Relaxed structures: amorphous Si66H34 at 2.132 g/cm³

A learned potential made each cell by melting and quenching, and DFT then relaxed it at 0 K.

A cell of the glass, at a fixed density (H44Si86), relaxed in r2SCAN+rVV10:
130
Lattice="12.4197 0 0 0 12.4197 0 0 0 12.4197" pbc="T T T"
H 1.751 7.026 0.103
Si 6.911 10.473 0.123
Si 6.695 5.312 0.396
Si 5.032 6.985 0.483
H 12.08 7.406 0.63
Si 4.028 0.695 0.839
Si 0.445 2.024 0.807
Si 9.112 10.182 0.77
Si 9.229 2.065 0.868
Si 10.008 4.263 0.906
Si 9.128 7.902 0.964
Si 11.051 0.752 1.245
H 0.718 5.203 1.152
Si 5.26 2.517 1.514
Si 12.226 4.123 1.619
H 1.499 8.317 1.559
Si 3.728 9.905 1.57
Si 5.414 11.434 1.609
Si 3.373 3.82 1.681
Si 1.375 9.784 1.806
H 9.22 5.068 1.881
H 3.609 5.273 1.886
Si 11.234 7.543 1.855
Si 2.054 0.864 2.033
H 8.027 7.819 1.981
Si 4.745 8.095 2.542
H 1.399 12.042 2.541
H 11.264 6.236 2.556
H 11.125 0.297 2.664
H 2.108 6.391 2.719
Si 6.648 5.096 2.793
Si 9.692 10.187 3.025
Si 8.695 1.785 3.056
Si 11.905 9.406 3.215
Si 6.677 2.818 3.347
Si 2.272 2.646 3.43
Si 3.123 6.931 3.662
Si 6.415 11.361 3.72
Si 0.126 3.46 3.802
Si 8.651 12.039 3.895
H 0.434 6.458 3.975
Si 4.74 5.369 4.248
Si 8.478 8.443 4.25
Si 6.23 9.068 4.182
Si 10.345 2.815 4.343
Si 8.065 6.142 4.296
H 12.414 0.214 4.378
H 2.161 12.126 4.496
H 3.306 10.006 4.583
H 10.958 7.615 4.735
H 2.375 7.713 4.671
H 0.408 4.439 4.902
Si 3.703 3.458 5.035
Si 9.924 4.989 4.991
Si 11.783 6.386 4.987
Si 3.155 11.331 5.245
Si 5.649 2.274 5.344
Si 5.183 12.394 5.328
Si 0.065 9.6 5.497
H 4.211 7.646 5.553
Si 12.071 11.85 5.595
H 1.487 9.2 5.691
Si 6.478 5.279 5.804
Si 9.784 12.088 5.929
H 0.789 2.437 6.184
H 2.844 3.857 6.191
H 3.061 6.169 6.349
Si 5.174 8.505 6.282
H 2.678 1.281 6.396
Si 10.114 1.859 6.425
Si 9 8.631 6.508
H 2.646 11.158 6.619
H 0.354 0.055 6.749
Si 12.149 2.547 7.218
Si 0.113 6.622 7.186
Si 11.216 8.609 7.25
Si 6.46 11.952 7.219
Si 9.45 4.955 7.288
Si 8.474 10.784 7.271
Si 6.686 1.905 7.411
Si 6.129 6.756 7.529
H 4.755 4.315 7.601
Si 2.453 6.752 7.57
H 0.888 10.699 7.699
Si 3.025 1.695 7.775
Si 8.693 2.877 7.897
Si 8.368 6.915 7.931
Si 3.582 8.794 8.04
Si 11.644 4.663 8.096
Si 4.847 3.004 8.289
H 0.067 1.704 8.391
H 1.94 2.499 8.387
H 2.772 5.768 8.633
H 5.264 6.287 8.656
Si 1.719 10.021 8.719
Si 5.559 11.367 9.237
Si 3.505 12.406 9.248
H 2.22 11.415 9.41
H 12.001 12.337 9.436
Si 10.602 9.146 9.513
Si 9.12 10.985 9.469
H 1.593 4.987 9.726
Si 9.553 7.099 9.902
Si 4.984 9.222 9.881
Si 9.581 2.202 9.953
H 10.619 6.059 9.952
Si 10.676 0.132 10.094
Si 0.333 4.311 10.114
H 3.07 6.72 10.43
Si 0.327 9.172 10.401
H 10.376 3.32 10.537
Si 4.47 3.203 10.562
H 0.686 7.733 10.573
Si 7.277 11.864 10.761
Si 3.258 1.24 11.104
Si 1.146 2.32 11.091
H 12.223 5.025 11.31
H 2.568 10.589 11.251
Si 7.9 1.642 11.439
Si 6.361 8.4 11.557
Si 8.091 6.852 11.653
Si 3.537 9.561 11.681
H 2.191 5.304 11.829
Si 3.003 7.31 11.789
H 1.161 11.824 11.786
Si 2.685 3.915 11.879
Si 6.266 3.2 11.958
H 9.919 4.95 12.009
Si 0.456 10.576 12.226
Si 10.768 11.471 12.208

A cell of the glass, at a fixed density (H44Si85), relaxed in r2SCAN+rVV10:
129
Lattice="12.3723 0 0 0 12.3723 0 0 0 12.3723" pbc="T T T"
H 9.916 0.212 0.129
Si 3.699 0.066 0.211
Si 0.521 1.937 0.245
Si 1.372 12.124 0.198
H 2.848 3.831 0.29
Si 11.954 4.093 0.535
Si 10.583 1.435 0.634
H 4.681 3.587 0.567
H 7.98 9.16 0.587
Si 2.997 8.267 0.698
Si 8.642 5.275 0.847
Si 11.19 8.311 0.948
Si 5.836 2.807 1.095
Si 0.923 7.455 1.211
Si 4.247 6.346 1.273
H 8.014 0.635 1.407
H 1.508 2.226 1.417
Si 7.02 10.005 1.368
H 1.484 4.676 1.867
H 10.188 11.151 1.851
Si 4.567 1.15 2.102
Si 10.084 6.598 2.17
Si 11.257 10.187 2.215
Si 6.963 4.572 2.254
Si 2.847 9.841 2.349
Si 0.959 11.188 2.327
Si 2.849 4.857 2.399
H 3.965 10.832 2.438
Si 7.797 11.9 2.398
H 0.954 6.996 2.627
Si 11.54 4.902 2.668
Si 10.722 1.353 2.93
Si 5.793 6.547 2.96
H 12.144 1.045 3.233
Si 3.461 2.792 3.185
Si 6.338 8.873 3.313
H 0.263 5.259 3.604
H 2.908 9.022 3.588
Si 5.958 0.156 3.68
Si 10.321 3.398 3.845
Si 8.036 3.453 4.004
Si 9.264 0.02 4.122
H 4.585 3.106 4.125
H 2.796 7.377 4.316
Si 11.143 9.288 4.324
Si 9.8 7.374 4.391
Si 2.784 5.89 4.487
Si 1.359 12.116 4.545
Si 1.861 2.021 4.615
H 0.619 2.837 4.588
H 0.197 8.931 4.59
Si 5.273 10.544 4.677
Si 7.554 1.372 5.006
Si 5.038 5.657 4.984
Si 7.891 8.477 5.018
H 5.585 4.294 5.178
H 7.818 4.406 5.277
Si 3.108 10.865 5.462
H 0.141 6.834 5.562
Si 10.331 11.009 5.661
H 2.581 9.522 5.815
H 11.514 1.272 6.08
Si 10.54 3.085 6.082
Si 1.102 5.808 6.054
H 4.495 1.832 6.168
Si 6.281 7.201 6.164
Si 12.144 12.292 6.442
Si 3.102 2.246 6.545
H 0.734 8.955 6.521
Si 10.138 6.897 6.681
Si 8.523 9.995 6.701
Si 6.395 10.868 6.718
Si 8.589 4.064 6.777
H 3.378 11.56 6.758
H 6.399 12.344 6.866
Si 0.042 3.952 7.019
H 0.934 2.76 7.071
H 6.24 3.848 7.206
H 11.081 5.896 7.24
H 10.671 8.203 7.163
Si 8.022 1.875 7.312
Si 4.378 8.065 7.28
H 2.609 1.259 7.559
Si 8.091 6.197 7.592
Si 2.636 6.448 7.654
Si 3.209 4.134 7.929
Si 0.744 9.395 7.93
H 4.977 0.86 7.956
H 1.662 10.555 8.104
H 6.793 1.709 8.156
Si 5.42 4.4 8.315
H 11.736 9.819 8.255
Si 4.964 10.119 8.419
Si 5.822 6.677 8.537
Si 12.058 0.48 8.893
Si 9.714 1.15 8.885
Si 8.869 9.591 8.946
Si 4.734 12.361 9.123
Si 11.902 4.183 9.254
Si 1.536 7.669 9.273
H 10.127 8.907 9.333
H 7.736 8.797 9.499
Si 8.347 5.099 9.667
Si 2.645 3.046 9.897
Si 9.842 3.34 9.888
Si 12.167 6.354 10.049
Si 8.744 11.671 10.006
H 10.855 7.049 10.102
Si 0.521 2.286 10.18
Si 6.372 4.048 10.357
H 0.246 9.895 10.408
Si 6.61 12.231 10.543
Si 5.12 9.324 10.565
Si 6.106 7.297 10.741
Si 4.121 1.497 10.789
Si 2.886 8.835 10.826
H 2.379 10.233 10.806
Si 0.006 11.314 10.781
Si 6.387 2.019 11.348
Si 2.731 4.71 11.447
Si 8.24 6.661 11.375
H 9.145 7.832 11.381
H 9.257 11.356 11.366
H 11.09 11.239 11.51
Si 4.916 5.513 11.563
H 10.867 8.484 11.884
Si 0.764 5.802 12.022
Si 9.823 3.486 12.228
Si 5.506 10.934 12.17

A cell of the glass, at a fixed density (H44Si85), relaxed in r2SCAN+rVV10:
129
Lattice="12.3723 0 0 0 12.3723 0 0 0 12.3723" pbc="T T T"
Si 6.351 5.402 0.042
Si 6.31 3.057 0.256
Si 3.999 2.621 0.628
Si 5.715 12.05 0.608
Si 0.95 5.313 0.741
Si 5.822 9.707 0.711
Si 2.536 11.226 0.69
Si 8.477 2.239 0.797
Si 1.44 7.55 1.124
Si 10.495 9.004 1.081
H 1.471 1.446 1.304
Si 0.004 1.729 1.425
H 2.077 4.641 1.449
Si 9.884 6.775 1.411
Si 11.567 11.943 1.474
Si 9.406 11.024 1.559
Si 5.389 6.145 2.034
Si 11.491 5.21 2.138
Si 3.344 7.288 2.379
Si 0.05 8.852 2.516
H 12.27 2.422 2.729
Si 5.793 0.608 2.772
Si 3.301 2.897 2.869
Si 6.064 9.547 2.984
Si 2.607 11.279 2.956
Si 8.923 2.06 3.056
H 1.971 3.484 3.166
H 12.256 5.943 3.199
Si 5.143 4.25 3.343
Si 0.354 11.084 3.25
Si 6.741 7.462 3.441
Si 3.802 9.336 3.422
H 2.728 6.466 3.475
Si 8.954 6.985 3.498
Si 8.982 12.117 3.535
H 9.571 9.805 3.589
Si 6.73 2.56 3.698
Si 10.527 3.623 3.653
Si 3.7 0.776 3.757
Si 6.867 11.393 4.047
H 7.614 4.428 4.443
H 10.042 11.733 4.481
H 11.556 3.131 4.61
Si 8.992 4.994 4.679
Si 0.5 8.138 4.744
Si 9.477 8.886 4.756
H 10.859 6.009 4.897
H 3.789 6.268 5.249
Si 5.041 5.476 5.277
Si 2.651 8.906 5.333
H 2.466 4.367 5.438
H 0.508 4.891 5.447
Si 12.081 11.588 5.448
H 8.216 9.248 5.472
Si 12.137 6.152 5.633
H 9.479 1.162 5.713
Si 6.608 7.07 5.711
H 1.459 1.547 5.835
Si 4.494 0.635 5.95
Si 6.174 2.272 5.981
Si 11.379 9.434 5.961
H 2.509 10.173 6.1
Si 5.836 11.159 6.097
H 1.059 11.648 6.073
H 3.252 7.841 6.154
H 5.197 9.816 6.184
Si 10.734 0.858 6.478
Si 8.563 6.104 6.601
H 7.368 1.919 6.795
H 10.7 3.812 6.88
Si 2.775 4.085 6.871
H 9.558 7.187 6.864
H 3.503 0.772 7.049
Si 5.046 4.03 6.994
H 11.711 6.309 7.045
Si 1.406 2.253 7.154
H 8.716 10.634 7.206
H 1.606 6.948 7.254
H 11.307 9.079 7.406
Si 11.578 2.819 7.578
Si 7.523 11.393 7.639
H 10.287 12.314 7.565
Si 5.7 7.668 7.722
H 7.884 0.441 7.806
H 2.571 9.106 7.878
H 4.418 2.512 8.145
H 1.078 11.744 8.105
Si 1.944 5.835 8.195
H 6.786 8.43 8.435
H 9.235 9.187 8.447
Si 8.076 5.078 8.597
Si 5.816 5.469 8.624
Si 3.802 8.682 8.572
H 9.109 1.985 8.691
Si 1.49 0.607 8.824
H 11.168 2.266 8.908
Si 0.075 4.797 9.047
H 11.698 7.805 8.968
H 0.668 10.062 9.128
H 9.482 11.893 9.286
Si 4.477 2.162 9.575
Si 8.576 3.041 9.587
Si 6.729 10.785 9.71
Si 3.522 0.142 9.89
Si 11.377 6.654 9.863
Si 3.139 6.915 9.892
Si 9.048 8.767 9.851
Si 4.483 10.398 9.908
Si 9.032 6.539 10.067
H 7.622 9.529 10.259
Si 12.295 0.815 10.519
Si 6.592 2.245 10.452
Si 10.348 11.952 10.498
Si 0.487 9.672 10.55
Si 4.775 5.504 10.677
Si 3.355 3.656 11.015
Si 1.089 4.273 11.048
Si 7.056 0.111 11.202
Si 10.678 9.708 11.191
H 11.762 7.002 11.269
Si 2.031 8.2 11.405
Si 9.66 3.539 11.65
Si 11.902 2.742 11.778
Si 3.783 9.602 11.992
Si 0.556 11.498 12.003
Si 8.682 5.669 12.14
Si 3.728 0.503 12.175
Si 9.03 0.174 12.259
H 6.949 9.107 12.3

A cell of the glass, at a fixed density (H44Si86), relaxed in r2SCAN+rVV10:
130
Lattice="12.4197 0 0 0 12.4197 0 0 0 12.4197" pbc="T T T"
H 12.376 2.409 0.009
Si 0.77 8.664 0.338
H 10.653 6.034 0.412
Si 9.247 9.483 0.54
H 2.821 6.444 0.642
Si 5.288 10.71 0.603
H 8.567 3.6 0.717
Si 6.608 7.118 0.8
H 8.694 0.303 0.856
H 11.069 0.535 0.885
H 10.963 3.565 0.913
H 2.219 4.151 0.904
H 9.942 10.62 1.18
Si 2.717 7.778 1.302
H 8.937 8.3 1.37
Si 6.475 1.763 1.509
Si 9.828 0.855 1.632
Si 9.7 3.195 1.608
Si 4.907 8.602 1.563
Si 5.443 3.812 1.743
H 0.025 5.331 1.821
Si 11.174 6.125 1.808
Si 5.05 0.011 2.114
Si 3.136 3.918 2.056
Si 2.781 0.376 2.188
Si 11.847 8.302 2.218
H 2.069 9.888 2.183
H 0.145 11.349 2.196
H 12.313 1.634 2.28
H 10.701 9.223 2.3
H 7.566 1.703 2.534
Si 7.704 6.428 2.782
Si 1.451 11.064 2.869
Si 9.532 5 3.06
H 8.578 9.529 3.174
Si 2.462 2.236 3.469
H 10.351 10.819 3.548
Si 0.132 2.228 3.632
H 11.946 3.586 3.566
Si 2.271 7.374 3.553
Si 5.895 5.159 3.67
Si 3.521 5.46 3.732
Si 9.777 12.19 3.657
Si 5.253 9.205 3.829
Si 8.675 8.242 3.921
Si 5.628 11.51 4.109
H 0.675 5.29 4.291
Si 0.25 8.134 4.424
Si 7.747 12.223 4.782
Si 0.919 10.288 4.939
Si 11.185 0.971 5.05
Si 3.983 2.494 5.237
Si 10.506 7.708 5.237
Si 3.622 8.25 5.194
Si 9.826 5.493 5.308
Si 6.916 8.571 5.29
Si 6.073 3.588 5.475
Si 7.704 1.925 5.798
Si 0.869 5.127 5.766
Si 3.13 4.541 6.033
Si 4.513 11.492 6.133
Si 11.939 11.584 6.18
Si 2.719 10.035 6.326
Si 7.774 10.462 6.293
H 0.598 2.196 6.53
Si 9.969 2.267 6.526
Si 11.321 4.211 6.517
Si 4.193 6.563 6.713
H 10.74 10.876 6.687
Si 3.406 0.93 6.867
Si 0.773 7.212 6.853
H 9.095 10.09 6.853
Si 8.163 5.591 6.966
Si 6.427 7.139 7.021
H 0.326 12.012 7.348
Si 11.005 7.753 7.522
Si 1.423 1.819 7.712
Si 6.68 4.101 7.93
Si 6.889 1.821 7.973
Si 6.045 10.89 7.959
H 9.08 12.08 7.974
H 10.969 9.109 8.117
Si 2.961 3.506 8.241
Si 2.563 6.919 8.353
H 8.252 8.938 8.482
Si 9.641 6.176 8.622
Si 2.286 10.567 8.559
Si 4.658 1.809 8.69
Si 6.778 8.763 8.693
Si 7.792 12.273 8.709
Si 11.124 4.419 8.824
Si 10.386 2.164 8.874
H 11.566 10.511 9.066
Si 4.154 11.826 9.177
H 4.62 8.872 9.421
Si 0.02 1.114 9.458
H 5.307 6.287 9.635
Si 3.156 8.728 9.628
H 0.355 8.309 9.726
Si 0.315 11.21 9.651
Si 2.327 5.121 9.783
H 9.861 9.53 9.933
Si 6.401 5.335 10.016
Si 0.119 5.311 10.453
H 8.814 4.126 10.61
Si 8.461 6.673 10.57
Si 9.014 2.662 10.713
H 3.24 5.185 10.95
Si 12.19 7.596 10.911
Si 8.145 12.044 10.944
Si 4.931 1.678 11.028
Si 6.688 8.299 11.032
Si 10 8.509 11.007
H 2.902 8.633 11.092
H 9.628 12.134 11.135
H 1.939 3.025 11.184
H 5.228 8.015 11.211
Si 0.96 1.937 11.442
Si 4.055 11.959 11.477
Si 7.158 1.585 11.664
H 10.114 2.425 11.697
H 12.257 4.551 11.701
H 4.256 2.802 11.754
H 8.824 5.858 11.769
Si 0.516 10.841 11.953
H 4.277 5.639 12.108
Si 7.301 10.264 12.052
Si 5.678 5.195 12.307
Si 2.025 0.127 12.411
H 11.583 11.271 12.394

A cell of the glass, at a fixed density (H44Si85), relaxed in r2SCAN+rVV10:
129
Lattice="12.3723 0 0 0 12.3723 0 0 0 12.3723" pbc="T T T"
H 7.017 10.209 0.028
Si 0.757 9.717 0.41
Si 9.913 3.789 0.609
Si 1.88 3.977 0.696
Si 6.487 7.14 0.816
Si 2.986 7.367 0.814
Si 3.562 0.224 0.873
H 3.209 1.676 0.942
Si 5.587 5.012 1.086
Si 9.497 11.291 1.07
Si 10.142 7.261 1.212
Si 0.193 0.999 1.339
Si 6.332 10.325 1.329
Si 12.075 6.079 1.64
Si 1.605 11.521 1.598
Si 4.852 8.546 1.668
Si 3.404 5.359 1.794
Si 1.05 7.908 1.795
Si 5.633 0.034 1.909
Si 7.193 1.743 1.853
Si 10.494 9.196 2.337
Si 10.609 0.44 2.374
Si 8.164 7.584 2.36
Si 1.111 2.732 2.514
H 11.567 10.236 2.509
Si 8.247 9.997 2.592
Si 6.805 3.901 2.665
Si 9.128 4.171 2.805
H 4.15 2.408 3.062
Si 9.033 1.849 3.29
H 3.28 5.4 3.289
Si 12.356 4.599 3.416
H 11.179 12.075 3.532
Si 1.567 10.771 3.807
Si 2.92 2.131 3.879
Si 5.313 8.208 3.962
Si 0.866 8.493 3.996
Si 5.308 12.117 4.179
Si 10.364 5.568 4.255
Si 7.15 6.76 4.258
Si 10.921 7.978 4.262
Si 3.109 12.299 4.634
H 5.945 0.923 4.827
Si 8.333 10.717 4.754
Si 6.607 4.013 4.971
Si 6.061 10.138 5.066
Si 8.744 0.626 5.232
H 11.073 11.005 5.163
Si 0.073 11.559 5.322
H 6.377 2.593 5.449
Si 1.169 4.81 5.365
H 0.063 0.665 5.479
Si 3.99 7.065 5.485
H 7.954 4.296 5.557
Si 1.69 7.035 5.557
Si 3.023 3.514 5.749
H 11.481 2.537 5.772
Si 9.724 9.157 5.834
H 10.092 0.589 5.867
Si 4.81 4.966 6.048
Si 7.92 7.775 6.243
Si 11.968 3.653 6.636
Si 10.448 5.372 6.58
H 11.358 6.553 6.802
H 1.175 7.563 6.844
Si 3.454 12.334 6.892
H 2.705 2.747 6.987
Si 7.538 0.898 7.172
Si 6.671 9.535 7.204
H 0.067 9.171 7.264
Si 0.779 10.482 7.282
H 2.265 0.591 7.533
H 5.176 4.955 7.493
Si 3.826 8.07 7.54
H 11.412 0.734 7.682
H 7.063 3.768 7.716
Si 3.039 10.238 7.67
Si 5.303 1.017 7.812
Si 8.717 6.283 7.792
H 4.946 2.47 7.901
H 0.162 3.089 7.888
Si 10.098 10.188 7.874
Si 8.051 11.188 8.048
H 2.716 7.401 8.284
Si 11.645 11.818 8.389
Si 7.855 2.79 8.492
H 7.741 5.449 8.515
H 1.646 5.087 8.574
H 9.444 7.096 8.798
Si 5.75 8.147 8.756
H 1.815 1.745 8.878
H 6.42 6.838 8.94
H 10.943 4.106 8.974
H 3.966 5.572 8.969
H 10.241 9.182 8.963
H 12.032 5.986 9.277
Si 9.714 3.571 9.581
Si 2.667 5.337 9.632
H 0.149 9.253 9.726
Si 3.155 10.342 9.967
Si 5.677 0.455 10.077
H 10.109 2.3 10.243
Si 7.435 11.31 10.221
Si 2.177 1.607 10.309
H 5.48 5.298 10.457
Si 6.789 2.452 10.584
H 9.104 8.12 10.599
Si 4.783 8.882 10.638
Si 1.339 9.169 10.619
H 7.304 9.893 10.639
Si 11.206 12.149 10.613
Si 12.044 6.274 10.744
Si 3.63 12.339 10.95
H 11.947 2.726 11.05
Si 3.054 3.57 11.102
Si 1.896 7 11.073
H 4.307 7.57 11.162
H 10.461 9.361 11.156
Si 5.319 4.086 11.315
Si 8.99 5.035 11.252
H 7.506 5.114 11.301
Si 9.943 7.12 11.297
Si 0.177 1.415 11.437
Si 9.037 0.036 11.455
H 5.503 9.537 11.734
H 6.874 7.459 11.778
Si 11.094 10.354 12.05
Si 8.375 2.083 12.266
Si 12.089 4.543 12.295

A cell of the glass, at a fixed density (H44Si86), relaxed in r2SCAN+rVV10:
130
Lattice="12.4197 0 0 0 12.4197 0 0 0 12.4197" pbc="T T T"
Si 3.267 10.963 0.139
Si 11.097 5.398 0.206
Si 10.203 11.166 0.417
Si 7.587 5.954 0.522
Si 2.935 8.689 0.548
Si 9.586 7.101 0.628
Si 6.466 9.168 0.674
H 2.288 11.937 0.667
Si 10.295 3.234 0.755
Si 0.672 8.488 0.925
Si 1.992 4.844 1.007
H 6.095 12.176 1.131
Si 4.334 5.102 1.247
H 3.845 1.698 1.26
Si 7.041 1.928 1.326
Si 5.213 10.972 1.281
Si 8.151 3.931 1.373
Si 5.772 7.025 1.405
Si 0.308 6.301 1.648
Si 8.446 10.062 1.667
H 1.723 1.631 1.813
H 3.772 8.378 1.752
Si 12.088 10.42 1.831
H 0.804 11.355 2.079
Si 4.905 1.957 2.266
Si 1.291 2.978 2.283
Si 11.436 2.87 2.722
Si 9.528 8.248 2.654
H 8.025 11.084 2.698
Si 8.443 1.072 2.977
H 2.095 8.148 2.966
H 12.395 6.204 3.092
H 11.484 12.061 3.059
H 8.834 2.48 3.416
H 2.976 10.521 3.427
Si 4.424 10.864 3.412
Si 10.699 0.804 3.526
Si 4.525 4.03 3.482
Si 8.288 4.654 3.547
Si 6.014 7.457 3.651
Si 11.278 9.361 3.717
Si 8.189 6.921 4.026
Si 4.756 0.583 4.102
Si 2.354 3.375 4.322
Si 10.425 4.297 4.269
Si 2.483 7.617 4.281
H 10.986 5.663 4.402
Si 4.301 6.198 4.432
H 12.275 8.521 4.43
H 7.133 10.058 4.609
Si 6.873 1.235 4.687
Si 6.575 3.552 4.655
Si 5.747 9.505 4.675
H 10.655 10.286 4.706
H 1.832 0.346 4.797
H 1.287 7.079 4.924
H 3.024 8.726 5.11
Si 2.888 1.327 5.19
H 0.383 5.604 5.222
H 9.041 11.426 5.206
H 0.203 1.852 5.448
Si 11.288 1.239 5.747
Si 1.105 4.528 5.938
H 10.224 8.372 5.919
H 1.977 10.725 5.901
Si 8.103 12.265 6.003
Si 9.136 7.368 6.082
Si 10.19 3.212 6.283
H 9.801 6.098 6.483
Si 6.491 4.535 6.723
Si 4.673 5.934 6.663
H 1.273 8.314 6.731
H 8.811 3.093 6.832
Si 4.934 9.747 6.843
H 7.704 5.389 6.884
H 8.872 0.645 6.986
Si 2.977 10.99 6.97
H 12.22 10.861 7.185
Si 3.501 0.846 7.334
Si 6.586 11.287 7.337
Si 2.582 5.424 7.443
Si 11.783 4.246 7.54
Si 11.63 12.189 7.513
H 9.518 10.394 7.704
Si 1.395 7.356 7.86
Si 5.498 7.709 7.871
Si 7.81 8.009 7.862
Si 5.686 0.878 8.083
H 10.789 7.456 8.146
H 10.311 12.011 8.137
Si 11.798 6.395 8.435
Si 6.303 3.074 8.457
Si 8.256 10.225 8.482
H 9.173 1.182 8.948
H 9.624 5.543 8.921
Si 2.383 1.765 9.118
Si 2.376 10.623 9.119
Si 0.269 0.945 9.189
Si 2.431 4.076 9.305
Si 11.634 2.957 9.432
Si 8.792 6.661 9.465
H 1.14 11.348 9.509
H 10.929 10.777 9.641
Si 4.661 4.267 9.671
Si 2.013 8.48 9.751
Si 5.202 6.53 9.907
H 6.322 8.566 10.035
Si 9.573 2.093 10.059
Si 5.925 0.129 10.264
H 3.132 1.286 10.323
Si 7.65 3.351 10.291
H 4.774 9.761 10.472
Si 4.143 11.116 10.476
Si 8 11.397 10.518
H 12.272 3.521 10.66
Si 7.197 5.634 10.718
Si 12.121 6.249 10.732
Si 10.815 9.983 10.887
Si 9.314 8.252 11.041
Si 7.236 9.286 10.975
Si 1.832 5.384 11.144
Si 0.142 8.496 11.104
Si 3.353 7.233 11.151
Si 0.142 0.603 11.461
Si 6.316 1.979 11.596
Si 4.623 3.535 11.885
H 0.471 11.625 11.865
H 1.189 1.51 12.017
H 3.307 2.833 12.004
Si 10.365 1.103 12.059
